Relaxed surfaces of AlOsTi6Ru6 (C2/m)

Miller indices refer to the conventional cell with roughly a = 13.0 Å, b = 4.3 Å, c = 9.2 Å, beta = 128.9°. A slab's termination, or an adsorbate's site, needn't be the most stable one. Unless it was free, the lattice is the bulk crystal's, which may come from another functional.

A (010) slab (5 Al, 5 Os, 30 Ru and 30 Ti atoms), relaxed in r2SCAN:
70
Lattice="9.1662 0 0 1.0279 10.0899 0 0 0 23.3491" pbc="T T F"
Al 0 0 7.328
Ti 4.075 1.445 7.357
Ti 8.183 2.833 7.35
Ti 3.102 4.386 7.422
Ti 7.092 5.703 7.422
Ti 2.011 7.257 7.35
Ti 6.12 8.645 7.357
Ru 6.575 0.666 7.47
Ru 1.571 2.17 7.473
Ru 5.628 3.567 7.462
Os 0.514 5.045 7.472
Ru 4.566 6.523 7.462
Ru 8.623 7.92 7.473
Ru 3.619 9.424 7.47
Os 4.583 0 9.526
Ti 1.985 0.697 9.494
Ru 8.648 1.465 9.525
Ti 6.099 2.188 9.489
Ru 3.568 2.883 9.522
Ti 1.027 3.604 9.493
Ru 7.642 4.315 9.52
Al 5.097 5.045 9.541
Ru 2.552 5.775 9.52
Ti 9.167 6.485 9.493
Ru 6.626 7.206 9.522
Ti 4.095 7.902 9.489
Ru 1.546 8.625 9.525
Ti 8.209 9.392 9.494
Al 0 0 11.675
Ru 6.612 0.719 11.675
Ti 4.059 1.441 11.675
Ru 1.536 2.175 11.675
Ti 8.166 2.831 11.675
Ru 5.614 3.59 11.675
Ti 3.101 4.356 11.675
Os 0.514 5.045 11.675
Ti 7.093 5.734 11.675
Ru 4.58 6.5 11.675
Ti 2.028 7.259 11.675
Ru 8.658 7.915 11.675
Ti 6.135 8.649 11.675
Ru 3.582 9.371 11.675
Os 4.583 0 13.824
Ru 8.648 1.465 13.824
Ru 3.568 2.883 13.827
Ru 7.642 4.315 13.829
Al 5.097 5.045 13.809
Ru 2.552 5.775 13.829
Ru 6.626 7.206 13.827
Ru 1.546 8.625 13.824
Ti 1.985 0.697 13.855
Ti 6.099 2.188 13.86
Ti 1.027 3.604 13.856
Ti 9.167 6.485 13.856
Ti 4.095 7.902 13.86
Ti 8.209 9.392 13.855
Ru 6.575 0.666 15.879
Ru 1.571 2.17 15.877
Ru 5.628 3.567 15.887
Ti 3.102 4.386 15.927
Os 0.514 5.045 15.877
Ti 7.092 5.703 15.927
Ru 4.566 6.523 15.887
Ru 8.623 7.92 15.877
Ru 3.619 9.424 15.879
Al 0 0 16.021
Ti 4.075 1.445 15.993
Ti 8.183 2.833 15.999
Ti 2.011 7.257 15.999
Ti 6.12 8.645 15.993

A (51-3) slab (5 Al, 5 Os, 30 Ru and 30 Ti atoms), relaxed in r2SCAN:
70
Lattice="7.4904 0 0 -2.492 12.3566 0 0 0 23.4116" pbc="T T F"
Ti 1.204 1.787 7.411
Al 6.25 3.538 7.377
Ti 1.267 7.086 7.39
Ti -1.273 8.782 7.445
Ti 3.731 10.597 7.369
Ti 1.23 12.337 7.359
Ru 6.187 0.852 7.507
Ru 3.729 2.6 7.502
Ru 1.278 4.477 7.5
Ti 3.833 5.334 7.477
Ru -1.155 6.212 7.484
Ru 3.723 7.95 7.497
Os 1.256 9.712 7.502
Ru -1.242 11.49 7.499
Os 2.486 0.891 9.543
Ti 5.003 1.796 9.491
Ti 2.489 3.544 9.507
Ti -0.038 5.292 9.507
Ru 4.995 9.718 9.538
Ti 0.006 10.594 9.537
Ru 2.488 11.479 9.549
Ti 4.972 12.338 9.543
Ru 0.01 2.651 9.567
Ru 4.998 4.416 9.578
Ru 2.503 6.185 9.551
Al 5.009 7.069 9.568
Ru 0.004 7.945 9.565
Ti 2.542 8.833 9.562
Ti 3.795 0.002 11.716
Ru 6.241 0.899 11.692
Ti 1.257 1.767 11.708
Ru 3.734 2.65 11.695
Ti 6.226 3.516 11.741
Os 1.246 4.418 11.706
Ti 3.757 5.319 11.671
Ru -1.242 6.185 11.716
Ti 1.235 7.069 11.703
Ru 3.742 7.936 11.719
Ti -1.303 8.834 11.695
Ru 1.236 9.71 11.709
Al 3.745 10.596 11.706
Ru -1.236 11.482 11.703
Ti 7.441 0.002 13.85
Ru 2.488 0.89 13.847
Al 4.974 1.766 13.844
Ru 4.984 4.419 13.834
Ru 2.482 6.184 13.845
Ru -0.01 2.651 13.86
Ti 2.53 3.543 13.905
Ti 0.003 5.291 13.905
Ti 4.98 7.04 13.921
Os 0.006 7.944 13.868
Ti 2.519 8.854 13.868
Ru 5.003 9.713 13.863
Ti -0.006 10.598 13.875
Ru 2.495 11.474 13.873
Ru 6.26 0.886 15.914
Ru 3.647 2.624 15.928
Ti 6.149 3.502 15.934
Ru 1.214 4.358 15.912
Ru -1.237 6.236 15.91
Ru 3.795 7.984 15.905
Ru 1.242 9.702 15.913
Os -1.256 11.48 15.909
Ti 3.765 0.053 15.967
Ti 1.225 1.749 16.022
Al 3.732 5.298 16.035
Ti 1.288 7.048 16
Ti 3.759 10.595 16.042
Ti -1.23 8.855 16.053

A (311) slab (5 Al, 5 Os, 30 Ru and 30 Ti atoms), relaxed in r2SCAN:
70
Lattice="9.17 0 0 1.0083 10.0848 0 0 0 23.4295" pbc="T T F"
Ti 4.051 1.467 7.393
Ti 8.134 2.866 7.378
Al 3.051 4.311 7.384
Ti 7.187 5.805 7.446
Ti 6.087 8.685 7.366
Ti 1.008 10.048 7.384
Ru 6.619 0.717 7.503
Ru 1.471 2.156 7.506
Ru 5.646 3.661 7.515
Ru 9.62 4.956 7.492
Ru 4.628 6.487 7.511
Ti 2.005 7.149 7.49
Ru 8.645 7.938 7.502
Os 3.565 9.351 7.518
Ru 4.587 0.011 9.544
Ti 2.033 0.716 9.534
Ti 6.108 2.16 9.532
Ti 1.029 3.64 9.503
Ti 5.056 5.025 9.509
Ru 6.608 7.203 9.55
Os 8.659 1.428 9.555
Ru 3.564 2.866 9.579
Ru 7.638 4.315 9.572
Ru 2.545 5.765 9.587
Al 9.156 6.468 9.579
Ti 4.106 7.929 9.555
Ru 1.508 8.631 9.555
Ti 8.131 9.323 9.563
Ti 0.014 0.007 11.742
Ru 6.621 0.728 11.707
Ti 4.077 1.39 11.747
Ru 1.525 2.16 11.707
Ti 8.157 2.895 11.695
Os 5.599 3.599 11.715
Ti 3.041 4.302 11.735
Ru 0.503 5.038 11.723
Ti 7.121 5.807 11.683
Ru 4.577 6.469 11.723
Ti 2.014 7.191 11.687
Ru 8.666 7.93 11.726
Al 6.103 8.641 11.715
Ru 3.54 9.353 11.703
Ru 8.653 1.432 13.842
Al 2.042 0.73 13.85
Ti 6.142 2.172 13.92
Ru 3.56 2.883 13.858
Ti 0.999 3.557 13.926
Ru 7.634 4.332 13.85
Ti 5.09 5.038 13.898
Os 2.539 5.77 13.874
Ti 9.165 6.481 13.895
Ru 6.611 7.186 13.886
Ti 4.076 7.959 13.867
Ru 1.528 8.651 13.874
Ti 8.101 9.354 13.875
Ru 5.598 10.079 13.88
Ti 0.023 0.049 15.939
Ru 6.57 0.711 15.919
Ru 1.578 2.242 15.938
Ru 5.553 3.536 15.914
Ru 0.557 5.042 15.924
Ru 4.579 6.481 15.926
Os 8.641 7.932 15.912
Ru 3.561 9.344 15.927
Ti 4.011 1.393 15.983
Al 8.148 2.887 16.046
Ti 7.147 5.73 16.036
Ti 2.028 7.234 16.045
Ti 3.064 4.331 16.052
Ti 6.12 8.597 16.064

A (10-2) slab (5 Al, 5 Os, 30 Ru and 30 Ti atoms), relaxed in r2SCAN:
70
Lattice="4.3245 0 0 0 21.3958 0 0 0 23.4663" pbc="T T F"
Ti 0 3.066 7.392
Ti 0 6.166 7.416
Al 0 9.175 7.415
Ti 0 12.178 7.414
Ti 0 18.357 7.406
Ti 0 21.365 7.419
Ru 2.162 1.511 7.526
Ru 2.162 4.587 7.528
Ru 2.162 7.665 7.541
Ru 2.162 10.69 7.538
Ru 2.162 13.746 7.523
Ru 2.162 16.832 7.523
Os 2.162 19.856 7.537
Ti 0 15.277 7.555
Ti 2.162 3.051 9.531
Ti 2.162 9.183 9.514
Ti 2.162 12.263 9.54
Ru 0 1.529 9.566
Os 0 4.59 9.565
Ti 2.162 6.126 9.554
Ru 0 7.627 9.605
Ru 0 10.707 9.597
Ru 0 13.734 9.568
Al 2.162 15.282 9.603
Ru 0 16.832 9.591
Ti 2.162 18.3 9.562
Ru 0 19.871 9.58
Ti 2.162 21.385 9.613
Al 0 0 11.733
Ru 2.162 1.547 11.728
Ti 0 3.014 11.719
Ru 2.162 4.585 11.719
Ru 2.162 7.641 11.733
Ti 0 9.166 11.729
Os 2.162 10.698 11.733
Ti 0 12.229 11.737
Ru 2.162 13.755 11.733
Ti 0 15.292 11.686
Ru 2.162 16.811 11.747
Ti 0 18.381 11.748
Ru 2.162 19.849 11.738
Ti 0 6.103 11.78
Ti 2.162 0.01 13.854
Ru 0 1.525 13.886
Ti 2.162 3.096 13.904
Ru 0 4.564 13.876
Al 2.162 6.114 13.863
Ru 0 7.662 13.898
Ti 2.162 9.133 13.926
Ru 0 10.689 13.869
Ru 0 13.769 13.862
Ti 2.162 15.27 13.912
Os 0 16.806 13.901
Ti 2.162 18.345 13.936
Ru 0 19.867 13.901
Ti 2.162 12.213 13.952
Os 2.162 1.54 15.929
Ru 2.162 4.564 15.943
Ti 0 6.119 15.911
Ru 2.162 7.65 15.944
Ru 2.162 10.706 15.929
Ru 2.162 13.731 15.925
Ru 2.162 16.809 15.938
Ru 2.162 19.885 15.94
Ti 0 0.031 16.047
Ti 0 3.039 16.06
Ti 0 9.218 16.052
Al 0 12.221 16.051
Ti 0 15.23 16.051
Ti 0 18.33 16.075

A (20-1) slab (4 Al, 4 Os, 24 Ru and 24 Ti atoms), relaxed in r2SCAN:
56
Lattice="4.3245 0 0 0 14.3431 0 0 0 27.5962" pbc="T T F"
Al 0 0.067 7.53
Ru 0 2.641 8.013
Ru 2.162 9.845 8.022
Ti 2.162 12.368 8.336
Ti 0 5.236 8.365
Ru 2.162 0.565 8.747
Ru 0 7.764 8.893
Ti 2.162 3.243 9.108
Ti 0 10.391 9.139
Ru 2.162 5.825 9.645
Ru 0 12.973 9.628
Ti 0 1.341 10.071
Ti 2.162 8.459 10.066
Os 0 3.961 10.579
Os 2.162 11.104 10.594
Ti 0 6.57 11.088
Ti 2.162 13.737 11.077
Ru 2.162 1.992 11.476
Ru 0 9.159 11.504
Ti 2.162 4.568 11.952
Ti 0 11.729 11.962
Ru 2.162 7.178 12.415
Ru 0 14.339 12.386
Ti 0 2.568 12.899
Ti 2.162 9.73 12.901
Ru 2.162 12.38 13.342
Ru 0 5.211 13.353
Al 2.162 0.661 13.783
Al 0 7.825 13.813
Ru 2.162 3.274 14.244
Ru 0 10.448 14.254
Ti 2.162 5.918 14.697
Ti 0 13.098 14.695
Ru 0 1.307 15.181
Ru 2.162 8.49 15.21
Ti 0 3.917 15.644
Ti 2.162 11.1 15.634
Ru 0 6.494 16.121
Ru 2.162 13.67 16.093
Ti 2.162 1.916 16.508
Ti 0 9.092 16.519
Os 2.162 4.525 17.017
Os 0 11.724 17.002
Ti 0 0.027 17.53
Ti 2.162 7.144 17.525
Ru 0 2.66 17.951
Ru 2.162 9.855 17.968
Ti 0 5.242 18.489
Ti 2.162 12.437 18.457
Ru 2.162 0.722 18.703
Ru 0 7.92 18.849
Ti 2.162 3.25 19.231
Ti 0 10.461 19.26
Ru 2.162 5.844 19.583
Ru 0 12.983 19.574
Al 2.162 8.418 20.067

A (001) slab (2 Al, 2 Os, 12 Ru and 12 Ti atoms), relaxed in r2SCAN with the first 10 atoms held:
28
Lattice="4.3245 0 0 -2.1623 6.4815 0 0 0 28.4339" pbc="T T F"
Os 2.162 2.877 11.924
Ti 0 1.426 12.421
Ru 0 6.479 12.93
Ti 2.162 5.044 13.514
Ru 0 3.589 13.949
Ti 2.162 2.11 14.485
Ru 0 0.736 14.98
Al 0 5.755 15.491
Ru 2.162 4.292 16.003
Ti 0 2.918 16.498
Ti 0 2.825 7.53
Ru 2.162 1.47 8.009
Al 2.162 6.423 8.324
Ru 0 4.967 8.871
Ti 2.162 3.655 9.319
Ru 0 2.168 9.907
Ti 2.162 0.718 10.321
Ru 2.162 5.774 10.922
Ti 0 4.336 11.408
Ru 2.162 1.423 17.038
Ti 2.162 6.464 17.495
Ru 0 5.026 18.049
Ti 2.162 3.596 18.566
Os 0 2.144 19.051
Ti 2.162 0.75 19.57
Ru 2.162 5.775 19.951
Ti 0 4.312 20.487
Ru 2.162 2.921 20.89

A (20-3) slab (4 Al, 4 Os, 24 Ru and 24 Ti atoms), relaxed in r2SCAN with the first 21 atoms held:
56
Lattice="4.3245 0 0 -2.1623 15.4374 0 0 0 26.473" pbc="T T F"
Ru 2.162 3.921 11.015
Ti 0 5.464 11.159
Ru 2.162 6.956 11.446
Ti 0 8.515 11.655
Ru 2.162 9.962 11.851
Al 0 11.495 12.073
Ru 2.162 13.029 12.296
Ti 0 14.476 12.492
Ru 0 0.598 12.7
Ti 2.162 2.089 12.987
Ru 0 3.632 13.132
Ti 2.162 5.134 13.341
Os 0 6.651 13.571
Ti 2.162 8.168 13.801
Ru 0 9.669 14.01
Ti 2.162 11.212 14.155
Ru 0 12.704 14.442
Ti 2.162 14.262 14.651
Ru 2.162 0.272 14.846
Al 0 1.806 15.069
Ru 2.162 3.339 15.291
Ti 0 9.105 7.512
Os 2.162 10.553 7.751
Ti 0 12.106 7.809
Ru 2.162 13.595 8.121
Ti 0 15.17 8.219
Ru 0 1.212 8.557
Ti 2.162 2.804 8.668
Ru 0 4.274 8.987
Al 2.162 5.783 9.045
Ru 0 7.31 9.317
Ti 2.162 8.707 9.481
Ru 0 10.294 9.724
Ti 2.162 11.785 9.972
Ru 0 13.321 10.144
Ti 2.162 14.835 10.324
Os 2.162 0.918 10.573
Ti 0 2.439 10.772
Ti 0 4.775 15.53
Ru 2.162 6.333 15.686
Ti 0 7.825 15.985
Ru 2.162 9.385 16.114
Ti 0 10.856 16.366
Os 2.162 12.389 16.567
Ti 0 13.915 16.806
Ru 2.162 15.427 16.987
Ti 2.162 1.495 17.128
Ru 0 3.01 17.35
Ti 2.162 4.568 17.636
Ru 0 6.067 17.73
Al 2.162 7.552 18.061
Ru 0 9.059 18.151
Ti 2.162 10.534 18.484
Ru 0 12.092 18.57
Ti 2.162 13.611 18.831
Ru 0 15.08 18.921

A (53-3) slab (9 Al, 9 Os, 54 Ru and 54 Ti atoms), relaxed in r2SCAN:
126
Lattice="10.1351 0 0 4.6167 15.8094 0 0 0 24.7245" pbc="T T F"
Ti 3.61 1.857 7.443
Ti 10.086 4.095 7.442
Ru 8.823 2.005 7.522
Ti 6.351 6.27 7.507
Ti 2.78 8.519 7.514
Al 9.202 10.899 7.473
Ti 5.505 13.119 7.452
Ru 5.067 4.091 7.591
Ru 11.465 6.378 7.596
Ru 7.833 8.641 7.574
Os 4.209 10.947 7.584
Ru 10.591 13.204 7.575
Ru 6.948 15.522 7.581
Ti 11.995 15.476 7.554
Ti 10.087 8.293 8.529
Ti 12.86 12.751 8.542
Ru 5.946 1.44 8.602
Ti 0.844 1.473 8.604
Ru 2.262 3.722 8.612
Ti 7.367 3.691 8.576
Al 3.665 5.987 8.621
Os 8.698 5.967 8.596
Ru 5.051 8.226 8.628
Ti 6.512 10.542 8.573
Ru 11.531 10.451 8.604
Ru 7.772 12.787 8.601
Ti 9.206 15.031 8.556
Ru 14.241 14.989 8.611
Ti 7.371 7.922 9.84
Ti 10.104 12.413 9.824
Os 3.229 1.159 9.883
Al 8.296 1.152 9.908
Ti 4.599 3.431 9.858
Ru 9.68 3.415 9.887
Ru 5.984 5.66 9.891
Ti 11.094 5.697 9.875
Ru 2.325 7.917 9.865
Ti 3.733 10.192 9.854
Ru 8.776 10.162 9.912
Ru 5.084 12.449 9.873
Ti 6.482 14.676 9.864
Ru 11.529 14.699 9.874
Ru 0.473 0.773 11.125
Ti 5.566 0.79 11.11
Ti 1.834 3.028 11.109
Ru 6.9 3.037 11.11
Ru 3.238 5.267 11.147
Ti 8.297 5.277 11.106
Ti 4.572 7.507 11.109
Ru 9.67 7.53 11.09
Ru 5.999 9.792 11.106
Ti 11.081 9.759 11.097
Al 7.379 12.067 11.105
Os 12.446 12.056 11.095
Ru 8.768 14.331 11.107
Ti 13.82 14.343 11.071
Ru 3.236 9.423 12.349
Ti 8.287 9.458 12.315
Ti 2.775 0.386 12.373
Ru 7.836 0.359 12.372
Ru 4.135 2.627 12.374
Ti 9.162 2.603 12.357
Ti 5.532 4.849 12.409
Ru 10.583 4.885 12.375
Os 6.909 7.154 12.362
Al 11.977 7.154 12.362
Ti 4.657 11.704 12.367
Ru 9.684 11.681 12.351
Ru 5.983 13.949 12.353
Ti 11.044 13.921 12.352
Al 6.44 2.241 13.619
Os 1.373 2.251 13.629
Ti 2.738 4.548 13.627
Ru 7.82 4.516 13.618
Ru 4.149 6.778 13.634
Ti 9.247 6.801 13.615
Ti 5.522 9.03 13.618
Ru 10.581 9.041 13.577
Ru 6.919 11.27 13.614
Ti 11.985 11.279 13.615
Ti 8.253 13.517 13.615
Ru 13.346 13.534 13.599
Ru 9.668 15.786 13.618
Ti 4.616 15.773 13.653
Ru 5.043 4.146 14.812
Ti 2.725 8.61 14.849
Ru 7.834 8.647 14.833
Ru 4.139 10.892 14.838
Os 10.59 13.148 14.841
Al 5.523 13.155 14.817
Ti 3.715 1.895 14.901
Ru 8.735 1.858 14.851
Ti 10.086 4.115 14.871
Ti 6.448 6.385 14.884
Ru 11.494 6.39 14.859
Ti 9.22 10.877 14.866
Ru 6.907 15.418 14.851
Ti 11.953 15.441 14.86
Ru 6.047 1.52 16.123
Ru 2.288 3.856 16.12
Ru 8.768 6.081 16.097
Os 5.121 8.34 16.129
Al 10.154 8.321 16.104
Ti 6.452 10.616 16.148
Ru 11.557 10.586 16.113
Ti 12.975 12.834 16.121
Ru 7.873 12.867 16.122
Ru 14.33 15.128 16.114
Ti 0.959 1.557 16.183
Ti 7.307 3.765 16.152
Ti 3.732 6.015 16.195
Ti 9.23 15.085 16.169
Ru 3.228 1.103 17.15
Os 9.61 3.361 17.14
Ru 2.354 7.929 17.128
Ru 8.752 10.216 17.134
Ru 11.487 14.595 17.143
Ru 5.986 5.666 17.15
Ti 11.039 5.789 17.21
Ti 7.468 8.038 17.217
Ru 4.996 12.302 17.202
Ti 6.441 14.641 17.171
Ti 8.314 1.188 17.272
Al 4.616 3.408 17.252
Ti 3.733 10.213 17.282
Ti 10.209 12.451 17.282

A (331) slab (9 Al, 9 Os, 54 Ru and 54 Ti atoms), relaxed in r2SCAN:
126
Lattice="6.8326 0 0 1.3429 23.4441 0 0 0 24.7334" pbc="T T F"
Ti 5.538 15.65 7.426
Ti 2.855 2.27 7.495
Ti 6.841 5.559 7.47
Al 4.091 8.952 7.491
Ti 1.418 12.365 7.476
Ru 7.391 17.205 7.519
Ti 6.842 22.464 7.502
Ru 0.711 0.552 7.58
Ru 4.757 3.906 7.582
Ru 2.004 7.234 7.577
Ru 6.124 10.642 7.587
Ru 3.389 13.904 7.592
Ti 2.739 18.986 7.554
Os 4.743 20.626 7.596
Ti 6.804 8.404 8.524
Ru 3.448 0.021 8.634
Al 5.487 1.686 8.621
Ru 0.732 3.38 8.603
Ti 2.768 5.075 8.56
Ru 4.853 6.713 8.613
Ru 2.045 10.116 8.621
Ti 4.118 11.679 8.624
Os 6.204 13.44 8.611
Ti 1.381 15.137 8.582
Ru 3.472 16.798 8.608
Ti 5.527 18.431 8.57
Ru 7.55 20.157 8.602
Ti 2.726 21.799 8.564
Ti 2.708 7.861 9.823
Ti 1.316 1.104 9.851
Ru 3.391 2.765 9.872
Ti 5.427 4.396 9.888
Os 0.656 6.115 9.871
Ru 4.779 9.481 9.92
Ti 6.85 11.141 9.865
Ru 2.023 12.831 9.892
Ti 4.069 14.49 9.853
Ru 6.121 16.17 9.881
Al 1.331 17.846 9.897
Ru 3.372 19.525 9.892
Ti 5.419 21.195 9.866
Ru 7.469 22.881 9.891
Ti 4.098 0.599 11.114
Ru 6.153 2.218 11.143
Ti 1.387 3.897 11.112
Ru 3.4 5.58 11.093
Ti 5.445 7.24 11.085
Ru 0.661 8.912 11.111
Al 2.709 10.599 11.121
Ru 4.764 12.285 11.117
Ti 6.819 13.95 11.105
Ru 2.032 15.61 11.121
Ti 4.042 17.303 11.081
Ru 6.099 18.972 11.106
Ti 1.328 20.6 11.118
Os 3.378 22.317 11.12
Ti 1.366 6.709 12.341
Ti 5.417 10.05 12.327
Ti 6.819 16.795 12.345
Ru 2.048 1.664 12.367
Al 4.096 3.348 12.367
Ru 6.143 5.032 12.366
Ru 3.405 8.361 12.367
Ru 7.488 11.72 12.372
Ti 2.715 13.344 12.388
Os 4.767 15.07 12.367
Ru 2.046 18.419 12.361
Ti 4.117 20.089 12.406
Ru 6.129 21.778 12.367
Ti 8.168 23.43 12.393
Ru 4.791 1.115 13.641
Ti 6.804 2.799 13.622
Ru 2.038 4.477 13.59
Ti 4.094 6.097 13.62
Os 6.156 7.823 13.613
Ti 1.373 9.539 13.615
Ru 3.435 11.168 13.628
Ru 7.502 14.529 13.612
Ti 2.715 16.189 13.629
Ru 4.769 17.854 13.616
Al 6.825 19.541 13.612
Ru 2.04 21.227 13.622
Ti 4.089 22.899 13.649
Ti 5.492 12.837 13.653
Ti 2.764 2.3 14.846
Ru 2.065 7.258 14.842
Ru 6.162 10.614 14.842
Al 1.371 12.293 14.836
Ru 7.511 17.309 14.841
Ru 4.755 20.659 14.813
Os 0.702 0.58 14.862
Ru 4.8 3.931 14.862
Ti 6.875 5.591 14.882
Ti 4.115 8.944 14.868
Ru 3.413 13.969 14.852
Ti 5.465 15.649 14.88
Ti 2.684 18.999 14.869
Ti 6.826 22.278 14.911
Ru 0.626 3.315 16.13
Al 2.704 5.009 16.113
Ru 4.744 6.674 16.1
Ru 1.983 9.982 16.132
Ru 6.062 13.341 16.126
Os 3.33 16.7 16.122
Ti 5.416 18.461 16.109
Ru 7.489 20.024 16.113
Ru 4.681 23.427 16.12
Ti 5.423 1.621 16.173
Ti 6.808 8.34 16.169
Ti 4.007 11.708 16.164
Ti 1.32 15.002 16.152
Ti 2.729 21.736 16.209
Os 4.791 9.513 17.137
Ru 6.145 16.236 17.141
Ru 3.41 19.497 17.147
Ru 3.434 2.79 17.151
Ti 5.336 4.426 17.239
Ru 0.648 6.144 17.153
Ti 2.692 7.676 17.232
Ti 6.795 11.153 17.179
Ru 2.143 12.934 17.214
Al 5.443 21.188 17.242
Ru 7.53 22.906 17.156
Ti 1.35 1.137 17.263
Ti 3.995 14.489 17.308
Ti 1.284 17.774 17.257

A (100) slab (3 Al, 3 Os, 18 Ru and 18 Ti atoms), relaxed in r2SCAN with the first 18 atoms held:
42
Lattice="4.3245 0 0 0 9.1662 0 0 0 29.1107" pbc="T T F"
Ti 0 7.082 11.641
Ru 2.162 2.537 11.671
Ru 0 4.577 12.413
Ti 2.162 9.156 12.395
Ru 2.162 6.636 13.125
Ti 0 2.025 13.158
Ti 2.162 4.1 13.793
Ru 0 8.655 13.826
Ru 2.162 1.548 14.538
Ti 0 6.135 14.556
Ru 0 3.588 15.28
Ti 2.162 8.209 15.31
Al 0 1.028 15.998
Os 2.162 5.611 15.998
Ti 2.162 3.013 16.686
Ru 0 7.634 16.716
Ti 0 5.087 17.44
Ru 2.162 0.508 17.458
Ti 0 3.93 7.463
Ru 2.162 8.658 7.555
Ru 0 1.666 8.2
Ti 2.162 6.184 8.169
Ru 2.162 3.634 8.748
Ti 0 8.188 8.735
Ru 0 5.62 9.418
Ti 2.162 1.06 9.461
Ru 2.162 7.64 10.24
Ti 0 3.088 10.29
Os 0 0.5 10.957
Al 2.162 5.093 10.958
Ru 0 2.596 18.153
Ti 2.162 7.131 18.197
Ti 0 0.071 18.825
Ru 2.162 4.613 18.853
Ti 2.162 2.057 19.647
Ru 0 6.656 19.608
Ti 0 4.144 20.416
Ru 2.162 8.617 20.371
Os 0 1.416 20.903
Al 2.162 6.071 20.994
Ru 2.162 3.502 21.53
Ti 0 8.157 21.595

A (111) slab (4 Al, 4 Os, 24 Ru and 24 Ti atoms), relaxed in r2SCAN:
56
Lattice="6.8326 0 0 -2.7423 9.2731 0 0 0 26.8559" pbc="T T F"
Ti 2.684 2.728 7.521
Ru -2.09 7.486 7.588
Ti 2.732 5.947 7.828
Ru 0.769 1.279 7.956
Ru 0.827 4.194 8.294
Ti 2.685 8.913 8.254
Al 5.501 2.632 8.712
Os 0.79 7.244 8.732
Ti -1.366 5.632 9.124
Ru 3.446 1.025 9.166
Ru 3.432 4.035 9.545
Ti -1.364 8.673 9.564
Ti 1.3 2.42 10.07
Ru 3.414 7.057 10.056
Ru 6.138 0.785 10.52
Ti 1.387 5.44 10.481
Ti 1.35 8.447 10.945
Ru -0.691 3.832 10.963
Ti 4.106 2.255 11.357
Ru -0.702 6.848 11.386
Os 2.045 0.594 11.868
Al 4.088 5.241 11.858
Ru 2.047 3.622 12.304
Ti 4.086 8.216 12.334
Ru 2.022 6.648 12.743
Ti -0.02 2.009 12.783
Ru 4.785 0.407 13.194
Ti -0.042 5.046 13.172
Ru 4.78 3.422 13.662
Ti 0.032 8.057 13.684
Ti 2.752 1.82 14.073
Ru 4.801 6.454 14.112
Ti 2.737 4.886 14.522
Ru 0.685 0.207 14.552
Os 0.687 3.235 14.988
Al 2.735 7.861 14.998
Ti 5.459 1.574 15.499
Ru 0.692 6.254 15.47
Ti -1.36 4.656 15.911
Ru 0.681 9.271 15.893
Ru 3.427 3.045 16.336
Ti -1.397 7.662 16.375
Ti 1.432 1.409 16.786
Ru 3.408 6.045 16.799
Ti 1.354 4.429 17.291
Ru 3.39 9.067 17.31
Ru -0.714 2.804 17.689
Ti 1.356 7.47 17.732
Al 4.064 1.197 18.143
Os -0.801 5.858 18.124
Ti 4.137 4.189 18.602
Ru -0.837 8.908 18.562
Ru 1.964 2.55 18.899
Ti 4.09 7.156 19.028
Ti 0.048 1.101 19.335
Ru 2.08 5.616 19.268

A (11-1) slab (3 Al, 3 Os, 18 Ru and 18 Ti atoms), relaxed in r2SCAN with the first 14 atoms held:
42
Lattice="6.8326 0 0 -0.0052 7.4904 0 0 0 25.8921" pbc="T T F"
Ti 6.823 1.19 11.257
Ru 3.404 4.981 11.272
Ru 6.146 3.731 11.833
Ti 2.768 7.473 11.846
Os 2.045 2.496 12.395
Al 5.459 6.241 12.395
Ti 1.317 5.009 12.943
Ru 4.777 1.26 12.957
Ru 0.686 0.011 13.517
Ti 4.1 3.802 13.532
Ti 6.817 2.485 14.062
Ru 3.387 6.245 14.063
Ti 2.738 1.258 14.635
Ru 6.162 4.988 14.634
Ti 1.384 2.512 7.525
Ru 4.773 6.082 7.64
Ti 4.246 1.228 7.982
Ru 0.617 4.915 8.092
Os 3.367 3.637 8.482
Al -0.001 7.477 8.525
Ti 2.696 6.228 8.932
Ru 6.155 2.441 9.037
Ru 2.064 1.234 9.566
Ti 5.459 5.025 9.635
Ru 4.756 0.016 10.168
Ti 1.371 3.766 10.158
Ti 4.101 2.521 10.716
Ru 0.708 6.25 10.741
Ru 2.035 3.726 15.17
Ti 5.462 7.44 15.18
Ru 4.78 2.491 15.728
Ti 1.386 6.205 15.746
Al 4.115 5.036 16.262
Os 0.667 1.267 16.358
Ru 3.408 0.084 16.892
Ti 6.775 3.795 16.953
Ti 2.759 2.609 17.372
Ru 6.166 6.373 17.406
Ru 2.063 5.092 17.808
Ti 5.372 1.279 17.95
Ru 4.738 3.691 18.337
Ti 1.349 7.395 18.399

A (31-1) slab (4 Al, 4 Os, 24 Ru and 24 Ti atoms), relaxed in r2SCAN:
56
Lattice="7.4904 0 0 2.5015 8.8222 0 0 0 26.3788" pbc="T T F"
Ru 7.423 1.739 7.637
Ti 4.981 5.986 7.575
Ti 1.273 3.895 7.869
Ru 6.17 8.252 7.967
Ti 5.005 1.84 8.246
Ru 2.53 6.162 8.361
Os 6.235 4.126 8.695
Al 3.722 8.492 8.672
Ti 7.511 6.443 9.028
Ru 2.519 1.985 9.066
Ti 3.72 4.201 9.498
Ru 8.719 8.66 9.514
Ti 7.54 2.097 9.951
Ru 5.006 6.532 9.995
Ti 3.681 0.022 10.347
Ru 8.734 4.412 10.37
Ru 4.998 2.302 10.79
Ti 2.519 6.731 10.776
Ti 6.256 4.598 11.247
Ru 1.235 0.159 11.279
Al 2.492 2.479 11.674
Os 7.49 6.889 11.663
Ti 6.213 0.365 12.087
Ru 3.747 4.784 12.093
Ru 7.472 2.66 12.555
Ti 4.985 7.041 12.6
Ru 3.755 0.539 12.97
Ti 8.792 4.928 12.979
Ti 4.93 2.86 13.4
Ru 2.477 7.249 13.409
Ti 1.248 0.747 13.779
Ru 6.251 5.128 13.824
Ru 2.485 3.004 14.286
Ti 7.51 7.423 14.292
Os 6.233 0.899 14.716
Al 3.741 5.309 14.704
Ti 7.467 3.19 15.132
Ru 4.998 7.629 15.1
Ti 3.714 1.057 15.603
Ru 8.725 5.486 15.589
Ru 4.989 3.375 16.008
Ti 2.552 7.766 16.031
Ru 1.226 1.256 16.384
Ti 6.183 5.69 16.428
Ti 2.512 3.586 16.881
Ru 7.505 7.95 16.865
Ru 3.713 5.803 17.313
Ti 6.211 1.345 17.351
Os 7.488 3.662 17.684
Al 5.011 8.118 17.707
Ru 3.702 1.626 18.018
Ti 8.717 5.948 18.133
Ru 2.564 8.358 18.412
Ti 4.959 3.893 18.509
Ru 6.3 6.049 18.741
Ti 1.252 1.801 18.804
